Hexagonal CsRbNaAs from first principles

CsRbNaAs was derived from Rb2NaAs (P63/mmc; itself a constructed crystal) by replacing 50% of the Rb by Cs in an ordered pattern.

How was it computed?
Our DFT code relaxed the cell in HSE06, with our DFT code's soft PAW datasets, plane waves to 420 eV, Gaussian smearing of 0.02 eV. A copy was also relaxed with r2SCAN (our DFT code) and the machine-learned potential MACE-MPA-0.

Computing times, on virtual CPUs of a shared AMD EPYC server
Method | k-points | One run
HSE06 (our DFT code) | 6×6×3 | 70 s on 4 CPUs
HSE06 (VASP) | 3×3×2 | not given
r2SCAN (our DFT code) | 6×6×3 | 46 s on 1 CPU
r2SCAN+D3(BJ) (GPAW) | 6×6×3 | not given
TASK (VASP) | 6×6×3 | not given
HSEsol (our DFT code) | 3×3×2 | 71 s on 1 CPU
G0W0@r2SCAN (VASP) | 3×3×1 | not given
evGW@r2SCAN (VASP) | 3×3×1 | not given
MACE-MPA-0 | n/a | under 1 s on 1 CPU
One run is the wall time to compute the 8-atom cell from scratch, at fixed geometry with those k-points, plus any analysis of its bands, orbitals and charges, which differs between methods. Semilocal runs correct the energies, forces and stresses of HSE06 (VASP) and HSEsol (our DFT code) for a coarse k-mesh, and a single run's time leaves them out.

What does the calculation predict?
Property | Method and value
Band gap (eV) | HSE06 gives 0.71, r2SCAN gives 0.59
Formation energy (eV/atom) | HSE06 gives −0.364, r2SCAN gives −0.465, MACE-MPA-0 gives −0.321
Volume per atom (Å³) | HSE06 gives 39.26, r2SCAN gives 38.41, MACE-MPA-0 gives 40.39
Bulk modulus (GPa) | MACE-MPA-0 gives 9

In HSE06 the gap is direct; the valence edge is mainly As p; the conduction edge is mainly As s and Na s. evGW@r2SCAN tends to overestimate gaps. The self-consistent evGW@r2SCAN in the program VASP gives a band gap of 0.91 eV. TASK in the program VASP disagrees on the band gap, giving 1.87 eV. Local-orbital LDA in the program CP2K disagrees on the band gap, giving 0.14 eV.

What is known of its stability?
At 0 K, PBEsol in our DFT code finds no imaginary vibration at the zone centre. Its HSE06 energy of mixing from Rb2NaAs and Cs2NaAs in the P63/mmc structure is +6 meV/atom.

Where are the atoms?
The crystal is hexagonal (P63mc). Its primitive cell in fractional coordinates:
a, b, c = 5.42, 5.42, 12.348 Å; α, β, γ = 90°, 90°, 120°
Na 0 0 0.2449
Na 0 0 0.7449
As 0.3333 0.6667 0.245
As 0.6667 0.3333 0.745
Rb 0.3333 0.6667 0.6
Rb 0.6667 0.3333 0.1
Cs 0.6667 0.3333 0.4101
Cs 0.3333 0.6667 0.9101